Relaxed crystal structures

GaNbSbO5 (P-3m1), relaxed in r2SCAN+rVV10:
{"group": "P-3m1", "cell": {"a": 5.631, "c": 8.69}, "sites": [["Ga", "2c", 0, 0, 0.2051], ["Nb", "2d", "1/3", "2/3", 0.1089], ["Sb", "2d", "1/3", "2/3", 0.4536], ["O", "1a", 0, 0, 0], ["O", "3e", 0.5, 0, 0], ["O", "6i", 0.1806, 0.8194, 0.2769]]}

GaNbSbO5 (P21/c), relaxed in r2SCAN+rVV10:
{"group": "P2_1/c", "cell": {"a": 10.283, "b": 6.669, "c": 6.12, "beta": 96.46}, "sites": [["Ga", "4e", 0.1591, 0.7541, 0.0313], ["Nb", "4e", 0.1527, 0.2763, 0.7825], ["Sb", "4e", 0.4335, 0.9661, 0.7719], ["O", "4e", 0.1524, 0.0534, 0.0323], ["O", "4e", 0.154, 0.4504, 0.0259], ["O", "4e", 0.0383, 0.7423, 0.7581], ["O", "4e", 0.2875, 0.7684, 0.808], ["O", "4e", 0.3362, 0.2177, 0.8103]]}

GaNbSbO5 (Pbam), relaxed in r2SCAN+rVV10:
{"group": "Pbam", "cell": {"a": 7.83, "b": 8.727, "c": 5.787}, "sites": [["Sb", "4g", 0.1729, 0.1438, 0], ["Nb", "4f", 0, 0.5, 0.2739], ["Ga", "4h", 0.3941, 0.3569, 0.5], ["O", "4e", 0, 0, 0.2803], ["O", "4g", 0.1769, 0.4554, 0], ["O", "4h", 0.1635, 0.4009, 0.5], ["O", "8i", 0.3755, 0.1979, 0.2591]]}

GaNbSbO5 (C2/c), relaxed in r2SCAN+rVV10:
{"group": "C2/c", "cell": {"a": 60.234, "b": 4.96, "c": 5.473, "beta": 92.21}, "sites": [["Ga", "8f", 0.2325, 0.2539, 0.1862], ["Ga", "8f", 0.2083, 0.2458, 0.7278], ["Nb", "8f", 0.1681, 0.2583, 0.0871], ["Nb", "8f", 0.0696, 0.2333, 0.2402], ["Sb", "8f", 0.1179, 0.29, 0.6062], ["Sb", "8f", 0.0143, 0.2368, 0.049], ["O", "8f", 0.2381, 0.9053, 0.3316], ["O", "8f", 0.2209, 0.5548, 0.9616], ["O", "8f", 0.2014, 0.0994, 0.0816], ["O", "8f", 0.1805, 0.424, 0.7518], ["O", "8f", 0.1616, 0.9454, 0.8572], ["O", "8f", 0.1403, 0.4126, 0.0031], ["O", "8f", 0.103, 0.4138, 0.2853], ["O", "8f", 0.0834, 1.0573, 0.5591], ["O", "8f", 0.0639, 0.4611, -0.0187], ["O", "8f", 0.0404, 0.0951, 0.2557]]}

Nb2Sb2O7 (C2/c), no spin, relaxed in r2SCAN+rVV10:
{"group": "C2/c", "cell": {"a": 46.027, "b": 4.9, "c": 5.585, "beta": 94.6}, "sites": [["Nb", "8f", 0.2202, 0.2571, 0.1613], ["Nb", "8f", 0.0913, 0.2336, 0.2686], ["Sb", "8f", 0.1543, 0.2882, 0.6551], ["Sb", "8f", 0.0188, 0.2374, 0.0595], ["O", "8f", 0.2386, 0.4387, 0.845], ["O", "8f", 0.2101, 0.9573, 0.9108], ["O", "8f", 0.1844, 0.4213, 0.0653], ["O", "8f", 0.135, 0.4158, 0.3329], ["O", "8f", 0.1093, 0.0514, 0.5891], ["O", "8f", 0.0836, 0.4674, 0.0153], ["O", "8f", 0.053, 0.0889, 0.2691]]}

GaNbSbO5 (P-1), relaxed in r2SCAN+rVV10:
{"group": "P-1", "cell": {"a": 38.279, "b": 4.787, "c": 5.488, "alpha": 89.54, "beta": 93.4, "gamma": 89.58}, "sites": [["Ga", "2i", 0.0203, 0.7549, 0.997], ["Ga", "2i", 0.0199, 0.243, 0.4641], ["Nb", "2i", 0.0796, 0.7357, 0.6472], ["Ga", "2i", 0.0803, 0.2333, 0.1585], ["Ga", "2i", 0.1465, 0.7433, 0.3898], ["Nb", "2i", 0.1459, 0.2218, 0.8855], ["Nb", "2i", 0.2108, 0.7116, 0.1082], ["Ga", "2i", 0.2091, 0.2413, 0.5794], ["Nb", "2i", 0.3611, 0.7807, 0.9602], ["Nb", "2i", 0.3618, 0.2508, 0.46], ["Sb", "2i", 0.2848, 0.7916, 0.4908], ["Sb", "2i", 0.2778, 0.2405, -0.029], ["Sb", "2i", 0.4372, 0.7452, 0.6469], ["Sb", "2i", 0.438, 0.2724, 0.1471], ["Sb", "2i", 0.4999, 0.3639, 0.7478], ["O", "2i", 0.0011, 0.054, 0.7461], ["O", "2i", 0.0308, 0.5848, 0.6238], ["O", "2i", 0.0298, 0.3989, 0.1309], ["O", "2i", 0.0646, 0.9123, 0.9558], ["O", "2i", 0.064, 0.0659, 0.4548], ["O", "2i", 0.0988, 0.4168, 0.867], ["O", "2i", 0.0978, 0.5547, 0.3698], ["O", "2i", 0.1264, 0.9205, 0.6739], ["O", "2i", 0.1276, 0.0505, 0.1716], ["O", "2i", 0.1639, 0.4335, 0.6051], ["O", "2i", 0.1651, 0.5415, 0.1063], ["O", "2i", 0.1918, 0.9366, 0.3868], ["O", "2i", 0.1913, 0.0327, 0.889], ["O", "2i", 0.2319, 0.4687, 0.3494], ["O", "2i", 0.2303, 0.4885, 0.8563], ["O", "2i", 0.2575, 0.9324, 0.1696], ["O", "2i", 0.2561, 0.0607, 0.6677], ["O", "2i", 0.3168, 0.9294, 0.8711], ["O", "2i", 0.3179, 0.0878, 0.3857], ["O", "2i", 0.3513, 0.4676, 0.7229], ["O", "2i", 0.3501, 0.5586, 0.223], ["O", "2i", 0.3844, 0.9501, 0.6559], ["O", "2i", 0.3836, 0.072, 0.1547], ["O", "2i", 0.4145, 0.5901, 0.9502], ["O", "2i", 0.4145, 0.4293, 0.4488]]}

GaNbSbO5 (C2/c), relaxed in r2SCAN+rVV10:
{"group": "C2/c", "cell": {"a": 59.474, "b": 4.922, "c": 5.501, "beta": 95.17}, "sites": [["Ga", "8f", 0.2322, 0.2546, 0.1759], ["Ga", "8f", 0.2076, 0.2461, 0.7057], ["Nb", "8f", 0.1666, 0.2579, 0.0409], ["Nb", "8f", 0.0669, 0.2327, 0.1377], ["Sb", "8f", 0.1157, 0.2874, 0.5319], ["Sb", "8f", 0.0154, 0.7793, 0.0621], ["O", "8f", 0.2379, 0.9055, 0.3249], ["O", "8f", 0.2204, 0.555, 0.9453], ["O", "8f", 0.2006, 0.0993, 0.0543], ["O", "8f", 0.1792, 0.4235, 0.713], ["O", "8f", 0.1602, 0.9439, 0.8081], ["O", "8f", 0.1382, 0.4096, 0.942], ["O", "8f", 0.1002, 0.4196, 0.2066], ["O", "8f", 0.0816, 0.0513, 0.4642], ["O", "8f", 0.0597, 0.469, 0.88], ["O", "8f", 0.0393, 0.0575, 0.1679]]}

GaNbSbO5 (P-1), relaxed in r2SCAN+rVV10:
{"group": "P-1", "cell": {"a": 4.65, "b": 5.554, "c": 16.041, "alpha": 79.91, "beta": 97.15, "gamma": 90.68}, "sites": [["Nb", "2i", 0.0287, 0.1458, 0.0789], ["Ga", "2i", 0.5413, 0.6246, 0.0785], ["Nb", "2i", 0.1302, 0.6901, 0.2345], ["Ga", "2i", 0.6166, 0.2205, 0.2356], ["Sb", "2i", 0.2168, 0.0026, 0.3915], ["Sb", "2i", 0.7721, 0.463, 0.4342], ["O", "2i", 0.7861, 0.8735, 0.0258], ["O", "2i", 0.7404, 0.3763, 0.0247], ["O", "2i", 0.2932, 0.8148, 0.132], ["O", "2i", 0.3364, 0.3163, 0.1295], ["O", "2i", 0.8634, 0.0256, 0.1841], ["O", "2i", 0.8065, 0.5255, 0.1844], ["O", "2i", 0.3808, -0.0401, 0.2861], ["O", "2i", 0.3761, 0.4402, 0.2842], ["O", "2i", 0.9849, 0.7153, 0.3515], ["O", "2i", 0.8689, 0.2127, 0.3472]]}

GaNbSbO5 (P-1), relaxed in r2SCAN+rVV10:
{"group": "P-1", "cell": {"a": 4.635, "b": 5.56, "c": 38.503, "alpha": 88.59, "beta": 89.03, "gamma": 89.87}, "sites": [["Nb", "2i", 0.7324, 1.0269, 0.1118], ["Nb", "2i", 0.7582, 0.3929, 0.1745], ["Nb", "2i", 0.7522, 1.0091, 0.2386], ["Nb", "2i", 0.7521, 0.3713, 0.3026], ["Nb", "2i", 0.7685, 0.9875, 0.3659], ["Ga", "2i", 0.2543, 0.5509, 0.1099], ["Ga", "2i", 0.2471, 0.8678, 0.1747], ["Ga", "2i", 0.254, 0.5279, 0.2387], ["Ga", "2i", 0.2587, 0.8479, 0.3026], ["Ga", "2i", 0.2539, 0.5081, 0.367], ["Sb", "2i", 0.2051, 0.9199, 0.0332], ["Sb", "2i", 0.7447, 0.4162, 0.0447], ["Sb", "2i", 0.7777, 0.3486, 0.4331], ["Sb", "2i", 0.2807, 0.8363, 0.4418], ["Sb", "2i", -0.3533, 0.7351, 0.5002], ["O", "2i", 0.9389, 0.7726, -0.0008], ["O", "2i", 0.9419, 0.1086, 0.0643], ["O", "2i", 0.0583, 0.608, 0.0641], ["O", "2i", 0.5195, 0.3228, 0.0897], ["O", "2i", 0.5092, 0.8068, 0.0906], ["O", "2i", -0.0198, 0.3303, 0.1319], ["O", "2i", 0.0324, 0.8295, 0.1313], ["O", "2i", 0.5206, 0.0917, 0.1534], ["O", "2i", 0.4794, 0.592, 0.1536], ["O", "2i", -0.02, 0.089, 0.1961], ["O", "2i", 0.0232, 0.5923, 0.1969], ["O", "2i", 0.5263, 0.3126, 0.2169], ["O", "2i", 0.4806, 0.8128, 0.2167], ["O", "2i", -0.0184, 0.305, 0.2603], ["O", "2i", 0.0261, 0.8058, 0.2606], ["O", "2i", 0.5263, 0.0755, 0.2811], ["O", "2i", 0.4841, 0.5784, 0.2804], ["O", "2i", -0.0156, 1.0635, 0.3241], ["O", "2i", 0.0281, 0.5641, 0.3237], ["O", "2i", 0.5275, 0.2946, 0.3453], ["O", "2i", 0.476, 0.7938, 0.3457], ["O", "2i", -0.0088, 0.2739, 0.3873], ["O", "2i", 0.0049, 0.7622, 0.3866], ["O", "2i", 0.5628, 1.0539, 0.4133], ["O", "2i", 0.4558, 0.5519, 0.4127]]}

GaNbSbO5 (C2), relaxed in r2SCAN+rVV10:
{"group": "C2", "cell": {"a": 76.812, "b": 5.55, "c": 4.633, "beta": 89.04}, "sites": [["Nb", "4c", 0.0556, 0.0481, 0.7259], ["Nb", "4c", 0.0871, 0.4193, 0.7532], ["Nb", "4c", 0.1192, 0.046, 0.7477], ["Nb", "4c", 0.1513, 0.42, 0.7474], ["Nb", "4c", 0.183, 0.0472, 0.764], ["Ga", "4c", 0.0547, 0.5594, 0.257], ["Ga", "4c", 0.0869, 0.8939, 0.24], ["Ga", "4c", 0.1192, 0.5662, 0.2498], ["Ga", "4c", 0.1513, 0.897, 0.2538], ["Ga", "4c", 0.1835, 0.5664, 0.2487], ["Sb", "4c", 0.0188, 0.9108, 0.2323], ["Sb", "4c", 0.02, 0.413, 0.7607], ["Sb", "4c", 0.2169, 0.4188, 0.7688], ["Sb", "4c", 0.2205, 0.9027, 0.2692], ["Sb", "4c", 0.2502, 0.8465, 0.6472], ["O", "2a", 0, 0.7516, 0], ["O", "2a", 0, 0.2435, 0], ["O", "4c", 0.0317, 0.1112, 0.9411], ["O", "4c", 0.0316, 0.61, 0.0675], ["O", "4c", 0.0445, 0.3298, 0.5208], ["O", "4c", 0.0446, 0.8242, 0.4946], ["O", "4c", 0.0658, 0.3472, 0.9772], ["O", "4c", 0.0652, 0.8478, 0.0254], ["O", "4c", 0.0766, 0.1146, 0.5158], ["O", "4c", 0.0764, 0.6151, 0.4761], ["O", "4c", 0.0979, 0.1195, 0.9755], ["O", "4c", 0.0983, 0.6229, 0.0193], ["O", "4c", 0.1083, 0.3469, 0.522], ["O", "4c", 0.1081, 0.8464, 0.4759], ["O", "4c", 0.1301, 0.3466, 0.9772], ["O", "4c", 0.1302, 0.847, 0.0215], ["O", "4c", 0.1404, 0.1205, 0.5219], ["O", "4c", 0.1402, 0.6234, 0.4796], ["O", "4c", 0.1621, 0.1171, 0.9808], ["O", "4c", 0.1619, 0.6174, 0.0232], ["O", "4c", 0.1726, 0.3493, 0.5226], ["O", "4c", 0.1728, 0.8491, 0.4733], ["O", "4c", 0.1938, 0.3381, 0.984], ["O", "4c", 0.1936, 0.8285, 0.0059], ["O", "4c", 0.2066, 0.1194, 0.5561], ["O", "4c", 0.2061, 0.6183, 0.4524]]}

Ga3Nb3Sb5O17 (P-1), no spin, relaxed in r2SCAN+rVV10:
{"group": "P-1", "cell": {"a": 4.657, "b": 5.559, "c": 28.619, "alpha": 88.1, "beta": 88.99, "gamma": 89.83}, "sites": [["Nb", "2i", 0.7342, 0.0174, 0.1502], ["Nb", "2i", 0.7558, 0.3811, 0.2346], ["Nb", "2i", 0.766, 0.9924, 0.3197], ["Ga", "2i", 0.2536, 0.5422, 0.1476], ["Ga", "2i", 0.2523, 0.8522, 0.2348], ["Ga", "2i", 0.2547, 0.513, 0.3214], ["Sb", "2i", 0.204, 0.9183, 0.0445], ["Sb", "2i", 0.7442, 0.4139, 0.0604], ["Sb", "2i", 0.778, 0.3521, 0.4097], ["Sb", "2i", 0.2823, 0.8394, 0.4219], ["Sb", "2i", 0.6463, 0.7346, 0.5003], ["O", "2i", 0.9379, 0.7731, 0.9991], ["O", "2i", 0.941, 0.1042, 0.0864], ["O", "2i", 0.0589, 0.6032, 0.0862], ["O", "2i", 0.519, 0.3151, 0.1207], ["O", "2i", 0.5119, 0.7985, 0.1217], ["O", "2i", 0.9793, 0.3211, 0.1771], ["O", "2i", 0.0353, 0.8211, 0.1762], ["O", "2i", 0.5228, 0.08, 0.2064], ["O", "2i", 0.4813, 0.5834, 0.2063], ["O", "2i", 0.9816, 0.0705, 0.2631], ["O", "2i", 0.0264, 0.5743, 0.2631], ["O", "2i", 0.5289, 0.3021, 0.2923], ["O", "2i", 0.4727, 0.8016, 0.2931], ["O", "2i", 0.992, 0.2773, 0.3484], ["O", "2i", 0.0015, 0.7654, 0.3474], ["O", "2i", 0.5636, 0.0579, 0.3835], ["O", "2i", 0.4544, 0.5554, 0.3827]]}

GaNbSbO5 (P21/c), relaxed in r2SCAN+rVV10:
{"group": "P2_1/c", "cell": {"a": 30.999, "b": 4.935, "c": 5.414, "beta": 96.65}, "sites": [["Ga", "4e", 0.0342, 0.0046, 0.2156], ["Ga", "4e", 0.0823, 0.5056, 0.301], ["Nb", "4e", 0.1615, 0.0096, 0.2265], ["Nb", "4e", 0.3537, 0.5189, 1.0468], ["Sb", "4e", 0.2596, 0.0368, 0.8354], ["Sb", "4e", 0.4617, 0.1145, 0.7264], ["O", "4e", 0.0234, 0.6554, 0.3531], ["O", "4e", 0.0574, 0.195, 0.5119], ["O", "4e", 0.0959, 0.6497, 0.6646], ["O", "4e", 0.1369, 0.1721, 0.8698], ["O", "4e", 0.1741, 0.6933, 1.0118], ["O", "4e", 0.2159, 0.1636, 0.189], ["O", "4e", 0.2888, 0.1607, 0.5363], ["O", "4e", 0.3269, 0.68, 0.358], ["O", "4e", 0.365, 0.3055, 0.7867], ["O", "4e", 0.4106, 0.6346, 1.1602]]}
